Relaxed surfaces of AgNaIn2Se4 (R-3m)

Miller indices refer to the conventional cell with roughly a = 4.0 Å, c = 40.5 Å. A slab's termination, or an adsorbate's site, needn't be the most stable one. Unless it was free, the lattice is the bulk crystal's, which may come from another functional.

A (01-15) slab (8 Ag, 16 In, 8 Na and 32 Se atoms), relaxed in r2SCAN with the first 22 atoms held:
64
Lattice="7.9571 0 0 1.9893 14.7613 0 0 0 27.5165" pbc="T T F"
Se 1.989 7.605 11.868
Se 5.968 7.605 11.868
Na 3.979 5.37 12.171
Na 7.957 5.37 12.171
Se 1.989 3.135 12.474
Se 5.968 3.135 12.474
In 3.979 1.265 12.931
In 7.957 1.265 12.931
Se 3.979 14.121 13.373
Se 7.957 14.121 13.373
Ag 1.989 12.08 13.758
Ag 5.968 12.08 13.758
Se 3.979 10.04 14.143
Se 7.957 10.04 14.143
In 1.989 8.134 14.585
In 5.968 8.134 14.585
Se 3.979 6.265 15.043
Se 7.957 6.265 15.043
Na 1.989 4.03 15.345
Na 5.968 4.03 15.345
Se 3.979 1.794 15.648
Se 7.957 1.794 15.648
Se 7.931 12.201 7.178
Se 3.877 12.335 7.488
In 1.992 10.664 8.399
In 5.951 10.786 8.411
Ag 9.757 13.672 8.637
Se 4.033 8.83 8.651
Se 7.959 8.867 8.72
Ag 6.964 13.83 8.845
Se 3.973 4.399 9.009
Na 2.006 6.7 8.961
Na 5.961 6.677 8.958
Se 7.956 4.576 9.143
In 1.937 2.885 9.826
In 5.971 2.903 9.842
Se 7.898 1.016 10.025
Ag 4.266 13.399 10.06
Se 3.861 0.891 10.159
Se 2.016 11.372 11.007
Se 5.956 11.37 11.026
In 3.983 9.484 11.415
In 7.98 9.486 11.46
In 3.974 14.677 16.101
In 7.934 14.675 16.056
Se 2.001 12.791 16.491
Se 5.942 12.789 16.51
Se 2.107 8.509 17.358
Se 6.027 8.384 17.492
Ag 3.691 10.762 17.456
In 4.03 6.514 17.69
In 7.954 6.496 17.675
Se 5.969 4.824 18.374
Se 1.995 5 18.507
Na 3.962 2.7 18.556
Na 7.964 2.722 18.559
Ag 8.95 10.331 18.671
Se 5.966 0.533 18.797
Se 1.935 0.569 18.866
Ag 6.157 10.489 18.879
In 2.007 13.375 19.106
In 5.965 13.497 19.117
Se 4.08 11.826 20.028
Se 7.984 11.96 20.339

A (0 1 -1 11) slab (10 Ag, 20 In, 10 Na and 40 Se atoms), relaxed in r2SCAN with the first 30 atoms held:
80
Lattice="7.9571 0 0 1.9893 18.5615 0 0 0 27.4414" pbc="T T F"
Se 1.989 4.194 11.532
Se 5.968 4.194 11.532
In 3.979 6.136 11.769
In 7.957 6.136 11.769
Se 1.989 8.049 11.979
Se 5.968 8.049 11.979
Na 3.979 10.253 12.459
Na 7.957 10.253 12.459
Se 1.989 12.457 12.939
Se 5.968 12.457 12.939
In 3.979 14.37 13.148
In 7.957 14.37 13.148
Se 1.989 16.312 13.385
Se 5.968 16.312 13.385
Ag 3.979 18.362 13.721
Ag 7.957 18.362 13.721
Se 3.979 1.849 14.057
Se 7.957 1.849 14.057
In 1.989 3.791 14.293
In 5.968 3.791 14.293
Se 3.979 5.704 14.503
Se 7.957 5.704 14.503
Na 1.989 7.908 14.983
Na 5.968 7.908 14.983
Se 3.979 10.112 15.463
Se 7.957 10.112 15.463
In 1.989 12.025 15.672
In 5.968 12.025 15.672
Se 3.979 13.967 15.909
Se 7.957 13.967 15.909
Na 7.938 15.383 7.495
Se 0.71 2.645 7.818
Se 4.689 2.599 7.817
Se 1.962 17.356 7.831
Se 5.896 17.313 7.86
In 5.952 0.441 8.332
In 2.007 0.51 8.329
Ag 2.271 4.53 8.585
Ag 6.23 4.516 8.586
Se 3.79 6.59 8.944
Se 7.762 6.578 8.944
Se 4.179 10.355 9.196
Se 8.156 10.36 9.188
In 2.133 8.593 9.389
In 6.114 8.587 9.387
Na 2.071 12.537 9.986
Na 5.986 12.548 9.995
Ag 7.589 2.436 10.228
Ag 3.651 2.47 10.249
Se 7.937 14.783 10.297
Se 3.955 14.807 10.38
In 2.023 16.724 10.682
In 5.956 16.708 10.684
Se 6.127 0.119 10.979
Se 2.147 0.153 10.965
Se 3.819 18.042 16.462
Se 7.8 18.009 16.476
In 7.924 1.438 16.76
In 3.991 1.454 16.758
Se 2.009 3.379 17.144
Se 5.991 3.355 17.062
Ag 2.357 15.726 17.213
Ag 6.296 15.692 17.192
Na 3.961 5.614 17.446
Na 7.876 5.625 17.455
In 3.833 9.575 18.054
In 7.813 9.569 18.052
Se 5.767 7.807 18.245
Se 1.79 7.801 18.253
Se 2.184 11.584 18.497
Se 6.157 11.571 18.497
Ag 3.716 13.645 18.855
Ag 7.675 13.631 18.856
In 3.995 17.721 19.109
In 7.939 17.651 19.112
Se 4.05 0.849 19.581
Se 7.985 0.805 19.61
Se 9.236 15.516 19.623
Se 5.258 15.563 19.624
Na 2.009 2.778 19.947

A (11-23) slab (12 Ag, 24 In, 12 Na and 48 Se atoms), relaxed in r2SCAN with the first 34 atoms held:
96
Lattice="13.7911 0 0 1.1478 13.7343 0 0 0 26.63" pbc="T T F"
Na 6.322 5.234 11.347
Na 6.896 12.101 11.347
Se 7.853 0.496 11.628
Se 8.427 7.363 11.628
In 9.567 2.658 11.851
In 10.141 9.525 11.851
Se 11.32 4.817 12.08
Se 11.894 11.684 12.08
Ag 12.643 0.096 12.331
Ag 13.217 6.963 12.331
Se 0.749 2.242 12.581
Se 1.323 9.11 12.581
In 2.502 4.401 12.81
In 3.076 11.268 12.81
Se 4.216 6.563 13.034
Se 4.79 13.43 13.034
Na 5.748 1.825 13.315
Na 6.322 8.692 13.315
Se 7.853 3.954 13.596
Se 8.427 10.821 13.596
In 9.567 6.116 13.82
In 10.141 12.983 13.82
Se 10.746 1.407 14.049
Se 11.32 8.274 14.049
Ag 12.643 3.553 14.299
Ag 13.217 10.421 14.299
Se 0.749 5.7 14.55
Se 1.323 12.567 14.55
In 1.928 0.991 14.779
In 2.502 7.859 14.779
Se 3.642 3.153 15.002
Se 4.216 10.02 15.002
Na 5.748 5.282 15.283
Na 6.322 12.149 15.283
Se 11.429 4.526 7.29
Ag 13.652 3.496 7.474
Se 9.124 7.527 7.474
Na 7.688 12.35 7.496
Se 8.488 0.625 7.626
Se 12.004 11.516 7.707
Se 2.035 2.455 7.964
In 10.028 2.583 8.211
Se 2.451 9.194 8.331
In 10.613 9.446 8.257
Ag 14.063 10.372 8.488
Se 5.319 13.199 8.878
Se 4.755 6.384 9.071
In 3.107 4.451 9.173
Na 6.928 8.412 9.246
In 3.67 11.238 9.244
Na 6.431 1.779 9.335
Se 8.396 4.032 9.69
Ag 12.592 4.946 9.708
In 9.926 6.255 9.678
Se 8.832 10.835 9.698
In 10.742 12.898 9.757
Ag 13.96 2.092 9.923
Se 11.37 1.315 10.106
Se 11.884 8.112 10.171
Se 1.277 5.67 10.623
Se 1.907 12.651 10.604
In 3.086 7.847 10.711
In 2.682 0.8 10.8
Se 4.278 2.946 11.06
Se 4.924 9.889 11.143
Se 7.146 0.628 15.487
Se 7.791 7.571 15.57
In 9.387 9.716 15.83
In 8.984 2.67 15.919
Se 10.793 4.846 16.007
Se 11.311 11.6 16.026
Se 13.976 2.405 16.459
Se 14.491 9.202 16.524
Ag 11.901 8.425 16.707
Ag 13.269 5.571 16.922
Se 3.673 6.484 16.94
In 2.475 11.352 16.873
Se 4.385 13.416 16.932
In 2.144 4.262 16.952
Na 5.639 8.738 17.295
Na 5.142 2.105 17.384
In 9.547 13.013 17.386
In 8.963 6.066 17.457
Se 7.314 4.132 17.559
Se 7.898 11.052 17.752
Ag 11.797 0.145 18.142
Se 9.619 1.322 18.299
In 1.456 1.07 18.373
In 2.041 7.934 18.419
Se 10.035 8.062 18.666
Se 1.213 12.735 18.923
Se 3.582 9.892 19.004
Na 5.529 11.901 19.134
Se 2.945 2.99 19.156
Ag 12.209 7.021 19.156
Se 0.64 5.991 19.34
